Relaxed structures from a DFT study of interstitial H in amorphous In-Zn oxide (In:Zn = 5:1)

They can include metastable forms and reference structures, such as a clean host or a free molecule. Learned potentials proposed many of the starting structures, and made any amorphous part.

A periodic cell (HIn60O102Zn12, charge -1), relaxed in r2SCAN:
175
Lattice="13.2983 0 0 0 13.2983 0 0 0 13.2983" pbc="T T T"
In 2.736 0.808 0.004
O 5.842 11.133 0.162
Zn 6.299 13.057 0.204
In 12.513 5.35 0.265
O 11.098 6.979 0.293
In 0.637 11.679 0.328
In 6.838 5.339 0.395
In 7.904 10.374 0.352
In 4.224 7.443 0.538
O 0.693 0.66 0.61
O 0.426 3.698 0.602
O 8.695 8.349 0.569
In 10.901 9.085 0.574
O 3.164 2.733 0.731
O 12.938 9.815 0.923
O 2.748 12.104 0.862
In 10.143 12.967 0.937
O 0.632 6.758 0.957
O 2.8 8.801 1.217
O 10.08 10.88 1.313
O 3.434 5.484 1.392
In 5.097 2.576 1.609
Zn 10.1 3.951 1.646
O 6.028 7.01 1.649
O 6.382 1.043 1.658
O 11.525 1.17 1.775
O 8.765 5.595 1.916
In 1.899 3.871 2.067
O 6.216 4.307 2.166
O 11.671 4.981 2.332
Zn 10.611 6.577 2.458
In 7.931 7.775 2.495
O 7.56 9.946 2.494
O 0.554 11.852 2.508
In 0.11 0.632 2.721
O 9.015 2.727 2.655
In 1.32 7.378 2.746
Zn 4.919 5.699 2.756
Zn 2.542 11.803 2.787
O 10.148 8.392 2.94
Zn 12.872 10.235 2.887
O 9.301 13.007 2.877
In 7.574 1.066 3.266
O 0.864 2.479 3.319
O 3.784 3.028 3.321
In 9.457 10.763 3.31
In 7.843 4.385 3.526
O 1.17 5.343 3.533
In 10.424 1.456 3.692
O 0 8.576 3.75
O 3.977 10.925 3.753
O 2.994 7.526 3.895
O 2.584 0.019 3.981
In 6.313 10.581 4.103
O 6.329 12.763 4.063
O 11.393 10.583 4.174
In 12.495 4.723 4.311
O 7.648 6.6 4.28
O 12.161 0.402 4.401
O 6.708 2.71 4.446
O 5.641 8.722 4.583
In 2.365 1.959 4.666
O 11.327 3.062 4.735
O 4.836 5.533 4.669
O 11.136 6.298 4.748
In 11.491 8.424 4.856
In 3.648 9.197 4.879
In 4.379 12.807 4.948
In 2.704 5.71 4.969
O 8.255 10.871 5.03
O 8.754 1.078 5.104
In 4.917 3.417 5.168
O 8.661 4.306 5.431
Zn 6.046 7.015 5.359
In 11.838 12.051 5.634
O 2.846 3.79 5.768
In 9.213 6.228 5.754
O 4.157 1.383 5.859
In 7.497 12.805 5.884
O 9.697 8.292 6.01
In 12.093 1.945 6.229
O 5.41 11.505 6.215
O 0.877 1.648 6.288
O 0.066 4.702 6.302
In 7.874 2.65 6.431
O 2.129 6.621 6.665
Zn 8.998 10.075 6.727
O 0.285 11.674 6.698
O 11.082 0.302 6.885
O 12.427 8.303 6.858
O 3.34 9.418 6.87
O 10.854 10.79 7.036
O 5.708 3.629 7.142
O 6.821 0.987 7.252
In 1.522 3.467 7.321
O 5.597 7.132 7.264
In 0.141 6.532 7.434
O 8.395 11.914 7.473
In 1.261 0.004 7.61
In 4.847 1.652 7.924
O 9.005 6.201 7.886
In 3.443 7.562 7.921
In 10.408 7.783 7.996
In 12.673 10.224 8.04
In 4.271 10.957 8.015
O 11.849 2.768 8.247
O 2.705 2.021 8.365
In 5.75 5.306 8.446
In 10.239 12.431 8.414
Zn 6.818 8.447 8.521
O 8.653 9.075 8.471
H 12.372 2.005 8.645
O 2.59 12.103 8.572
In 9.575 2.628 8.683
O 5.042 12.914 8.731
O 11.847 6.165 8.823
O 6.054 10.28 9.049
In 7.035 12.248 8.954
O 1.31 7.175 9.12
O 0.235 0.918 9.153
O 0.876 4.146 9.182
O 3.916 5.92 9.352
O 11.356 9.025 9.392
O 11.873 11.803 9.527
O 7.132 4.26 9.626
O 3.765 8.836 9.573
O 0.793 10.302 9.571
O 10.144 0.886 9.747
O 6.617 6.988 9.808
In 12.159 4.21 9.935
O 5.06 2.126 9.995
In 8.521 5.8 9.955
O 8.968 11.741 10.033
In 1.599 2.263 10.234
O 10.064 4.118 10.165
In 1.824 8.758 10.415
In 9.375 9.653 10.433
In 1.809 5.627 10.462
In 12.119 0.318 10.645
In 1.896 11.85 10.554
In 11.868 7.308 10.666
In 4.639 0.226 10.787
In 4.762 7.349 10.807
O 9.739 7.305 10.823
Zn 12.354 10.461 10.994
O 6.676 12.771 10.982
In 6.523 2.945 11.119
O 2.445 0.577 11.207
O 12.827 2.372 11.205
In 5.9 10.537 11.216
O 3.99 11.506 11.198
O 2.521 3.883 11.32
In 8.847 0.086 11.389
O 12.918 5.576 11.411
O 13.212 8.581 11.512
O 8.276 2.093 11.704
O 7.697 9.707 11.67
O 0.064 12.152 11.701
O 2.546 7.182 11.791
Zn 9.49 3.554 11.984
O 10.746 9.957 11.987
O 8.321 5.257 12.238
O 4.848 8.874 12.319
O 1.893 10.237 12.258
O 10.869 0.445 12.434
O 5.1 6.061 12.458
Zn 9.306 6.886 12.735
O 4.761 0.756 12.834
In 3.79 4.401 12.786
O 5.745 3.556 12.958
O 10.933 3.718 13.221
In 1.08 8.451 13.211
In 3.784 10.529 13.231
In 12.416 2.123 13.29
O 8.28 12.543 13.289

A periodic cell (HIn60O102Zn12, charge -1), relaxed in HSE06:
175
Lattice="13.2983 0 0 0 13.2983 0 0 0 13.2983" pbc="T T T"
In 12.434 2.135 0.003
O 5.836 11.115 0.155
Zn 6.295 13.043 0.223
In 12.517 5.365 0.273
O 11.103 7.026 0.332
In 0.661 11.682 0.314
In 6.832 5.335 0.389
In 7.884 10.362 0.357
In 4.254 7.447 0.538
In 10.938 9.141 0.472
O 0.708 0.658 0.6
O 0.409 3.714 0.648
O 8.727 8.377 0.595
O 3.175 2.718 0.728
O 2.758 12.098 0.843
O 0.645 6.775 0.945
O 12.957 9.829 0.894
In 10.141 12.947 0.933
O 2.858 8.826 1.159
O 10.131 10.869 1.339
O 3.431 5.469 1.386
In 5.1 2.582 1.612
O 6.038 6.999 1.643
O 6.369 1.046 1.677
Zn 10.115 3.988 1.677
O 11.534 1.153 1.756
O 8.752 5.606 1.92
In 1.911 3.836 2.081
O 6.232 4.3 2.153
O 11.659 5.064 2.368
Zn 10.581 6.654 2.355
In 7.916 7.779 2.521
O 7.546 9.951 2.496
O 0.569 11.844 2.496
In 0.099 0.608 2.703
O 9.032 2.738 2.669
Zn 4.911 5.66 2.74
In 1.228 7.322 2.778
Zn 2.571 11.826 2.778
Zn 12.841 10.242 2.869
O 9.298 13.014 2.858
O 10.037 8.363 3.07
In 7.579 1.082 3.265
O 0.921 2.405 3.294
O 3.797 3.024 3.319
In 9.451 10.729 3.309
In 7.849 4.391 3.528
O 1.152 5.308 3.55
In 10.431 1.445 3.676
O 13.189 8.539 3.693
O 4.003 10.926 3.75
O 2.877 7.557 3.933
O 2.623 0.001 4.016
In 6.313 10.587 4.116
O 6.348 12.771 4.073
O 11.378 10.579 4.183
O 7.632 6.583 4.299
O 12.152 0.377 4.382
O 6.706 2.737 4.442
In 12.455 4.76 4.352
O 5.629 8.723 4.562
In 2.381 1.939 4.677
O 11.384 3.032 4.71
O 4.787 5.542 4.653
O 11.16 6.295 4.919
In 11.45 8.413 4.883
In 3.646 9.207 4.851
In 2.671 5.713 4.992
O 8.252 10.879 5.026
In 4.413 12.824 4.954
O 8.761 1.086 5.086
In 4.912 3.426 5.175
Zn 6.016 7.012 5.35
O 8.679 4.306 5.423
In 11.828 12.043 5.63
O 2.832 3.783 5.754
In 9.197 6.226 5.777
O 4.166 1.396 5.861
In 7.513 12.824 5.879
O 9.68 8.289 6.057
In 12.11 1.929 6.22
O 5.416 11.513 6.208
O 0.887 1.629 6.31
O 0.099 4.714 6.312
In 7.893 2.655 6.417
O 2.139 6.615 6.703
Zn 8.998 10.09 6.736
O 0.265 11.658 6.695
O 3.382 9.422 6.848
O 11.099 0.298 6.876
O 12.437 8.322 6.862
O 10.847 10.808 7.043
O 5.688 3.655 7.147
O 6.806 1.02 7.193
In 1.532 3.462 7.327
O 5.596 7.116 7.267
In 0.127 6.541 7.427
O 8.392 11.947 7.476
In 1.213 13.267 7.622
In 4.861 1.665 7.923
O 8.984 6.213 7.908
In 3.482 7.571 7.896
In 10.388 7.778 8.012
In 12.656 10.216 8.034
In 4.276 10.979 7.988
O 11.853 2.766 8.234
O 2.737 2.08 8.386
In 10.247 12.449 8.413
In 5.743 5.305 8.463
Zn 6.817 8.44 8.544
O 8.645 9.089 8.491
H 12.374 2.014 8.637
O 2.59 12.11 8.561
In 9.586 2.622 8.68
O 5.064 12.914 8.717
O 11.831 6.158 8.807
In 7.035 12.21 8.96
O 6.028 10.274 9.055
O 0.247 0.924 9.161
O 0.868 4.125 9.194
O 1.231 7.148 9.15
O 3.908 5.924 9.345
O 11.35 9.018 9.383
O 11.884 11.824 9.51
O 3.729 8.804 9.562
O 0.788 10.299 9.561
O 10.154 0.887 9.746
O 7.115 4.284 9.662
O 6.597 6.986 9.821
In 12.159 4.207 9.933
O 5.11 2.093 9.993
In 8.519 5.802 9.969
O 8.974 11.753 10.02
In 1.614 2.259 10.23
O 10.07 4.104 10.164
In 1.821 5.615 10.442
In 1.795 8.738 10.39
In 9.374 9.673 10.423
In 1.916 11.839 10.547
In 11.898 7.3 10.623
In 12.126 0.319 10.653
In 4.66 0.21 10.78
In 4.735 7.342 10.804
O 9.765 7.294 10.828
Zn 12.382 10.476 10.967
O 6.683 12.741 10.972
In 6.535 2.939 11.125
O 2.464 0.575 11.195
O 12.83 2.354 11.224
In 5.906 10.529 11.222
O 3.999 11.5 11.186
O 2.519 3.89 11.329
In 8.854 0.076 11.392
O 12.877 5.566 11.422
O 13.197 8.576 11.528
O 8.281 2.084 11.706
O 7.71 9.717 11.671
O 0.091 12.159 11.691
O 2.525 7.182 11.764
O 10.747 10.027 11.942
Zn 9.503 3.553 11.99
O 1.898 10.235 12.232
O 8.328 5.273 12.258
O 4.862 8.866 12.291
O 10.85 0.408 12.426
O 5.081 6.061 12.463
Zn 9.307 6.917 12.734
O 4.766 0.736 12.821
In 3.785 4.398 12.794
O 5.739 3.563 12.947
O 10.941 3.723 13.25
In 1.116 8.454 13.2
In 3.783 10.514 13.209
In 2.749 0.8 13.283
O 8.284 12.511 13.29

A periodic cell (In60O102Zn12), relaxed in r2SCAN:
174
Lattice="13.2983 0 0 0 13.2983 0 0 0 13.2983" pbc="T T T"
In 2.727 0.785 0.024
O 8.325 12.552 0.043
O 11.038 6.904 0.238
O 5.842 11.111 0.171
Zn 6.327 13.024 0.216
In 12.488 5.289 0.258
In 0.664 11.592 0.305
In 7.92 10.38 0.365
In 6.789 5.378 0.473
O 0.659 0.611 0.563
O 0.426 3.648 0.584
In 4.164 7.44 0.59
O 8.666 8.374 0.589
O 3.156 2.72 0.706
In 10.873 9.045 0.654
O 12.902 9.759 0.937
O 2.772 12.118 0.94
O 0.556 6.697 0.976
In 10.173 13 0.999
O 3.395 5.435 1.437
O 2.679 8.653 1.356
O 10.092 10.896 1.359
O 6.527 1.083 1.593
In 5.102 2.5 1.564
O 11.456 1.351 1.744
O 5.958 7.032 1.713
Zn 10.586 3.326 1.868
O 8.599 5.697 1.887
In 1.886 3.817 2.08
O 6.186 4.256 2.181
Zn 10.49 6.398 2.243
O 11.648 4.874 2.403
In 7.919 7.763 2.539
O 7.586 9.951 2.527
O 0.555 11.813 2.467
In 0.017 0.605 2.635
In 1.32 7.365 2.739
O 9.08 2.668 2.825
Zn 4.904 5.654 2.761
O 10.179 8.216 2.882
Zn 12.854 10.214 2.901
Zn 2.502 11.823 2.871
O 9.3 13.014 2.939
In 7.583 1.033 3.286
O 0.869 2.377 3.274
O 3.771 2.808 3.286
In 9.446 10.826 3.356
In 7.905 4.375 3.471
O 1.144 5.302 3.561
O 13.274 8.537 3.741
O 4.003 10.94 3.789
In 10.408 1.329 4.016
O 2.859 7.559 4.089
In 6.317 10.594 4.105
O 6.293 12.802 4.129
O 12.061 0.098 4.167
O 11.349 10.479 4.187
O 7.65 6.525 4.335
O 2.437 13.157 4.302
O 6.677 2.72 4.379
In 12.477 4.675 4.38
O 5.658 8.717 4.584
In 2.258 1.87 4.721
O 4.797 5.505 4.666
O 11.466 2.912 4.83
In 11.461 8.325 4.794
O 11.166 6.212 4.943
In 3.676 9.218 4.921
In 2.682 5.702 4.977
In 4.346 12.78 5.046
In 4.844 3.361 5.077
O 8.224 10.908 5.069
O 8.667 1.043 5.223
Zn 6.03 6.991 5.355
O 8.717 4.219 5.465
O 2.795 3.717 5.618
In 11.861 11.991 5.62
In 9.213 6.183 5.795
O 4.227 1.373 5.93
O 9.681 8.281 5.996
In 7.393 12.804 6.003
In 7.669 2.7 6.286
O 5.45 11.508 6.282
O 0.82 1.72 6.441
O 13.241 4.563 6.43
O 0.291 11.508 6.64
In 12.037 2.284 6.693
Zn 8.986 10.062 6.726
O 11.272 0.342 6.88
O 2.167 6.148 6.894
O 12.434 8.268 6.861
O 3.372 9.315 6.925
O 10.837 10.8 7.043
O 5.721 3.656 7.066
In 1.689 3.645 7.348
O 5.625 7.114 7.269
In 1.166 13.201 7.433
O 7.01 1.154 7.464
In 0.099 6.491 7.479
O 8.38 11.917 7.522
O 8.983 6.213 7.9
In 4.886 1.666 7.991
In 3.395 7.463 7.977
In 10.417 7.799 7.973
In 12.667 10.168 8.059
In 4.302 10.914 8.053
O 11.075 3.133 8.286
O 2.856 2.292 8.428
In 5.809 5.276 8.406
O 2.69 12.185 8.362
In 10.257 12.458 8.352
Zn 6.818 8.36 8.492
O 8.628 9.053 8.475
O 5.158 12.923 8.777
O 11.813 6.226 8.865
O 1.342 7.216 9.127
O 6.059 10.217 9.09
In 7.095 12.137 9.094
O 0.789 4.124 9.181
O 0.593 0.525 9.333
In 9.325 2.722 9.397
O 7.444 4.026 9.426
O 3.989 5.842 9.361
O 11.343 9.034 9.402
O 0.877 10.363 9.522
O 11.85 11.789 9.521
O 3.803 8.772 9.609
O 10.081 0.829 9.725
In 12.073 4.219 9.833
O 6.613 6.835 9.81
In 8.544 5.857 9.957
O 5.129 2.143 10.055
O 9.018 11.707 10.056
In 1.645 2.277 10.194
In 1.8 12.105 10.321
O 10.07 4.372 10.478
In 1.658 5.646 10.529
In 1.862 8.839 10.458
In 9.377 9.635 10.45
In 12.145 0.296 10.579
In 11.818 7.328 10.731
In 4.707 0.225 10.85
In 4.716 7.267 10.839
O 9.691 7.378 10.85
Zn 12.336 10.469 11.037
O 12.812 2.315 11.072
In 6.564 3.011 11.143
O 6.737 12.803 11.084
O 2.547 0.644 11.232
In 5.833 10.433 11.242
O 3.96 11.507 11.159
O 2.463 3.92 11.328
In 8.895 0.026 11.438
O 12.875 5.56 11.4
O 8.439 2.2 11.454
O 13.226 8.599 11.477
O 7.678 9.717 11.677
O 0.081 12.118 11.693
O 2.515 7.166 11.806
O 10.746 9.89 12.03
Zn 9.444 3.768 12.248
O 8.18 5.303 12.231
O 10.894 0.4 12.427
O 4.78 8.85 12.359
O 1.896 10.165 12.373
O 5.059 6.057 12.521
Zn 9.213 6.938 12.725
In 3.752 4.39 12.792
O 4.774 0.737 12.918
O 5.75 3.565 12.943
In 12.479 2.069 13.16
In 1.029 8.385 13.228
In 3.771 10.588 13.217
O 10.981 3.641 13.293
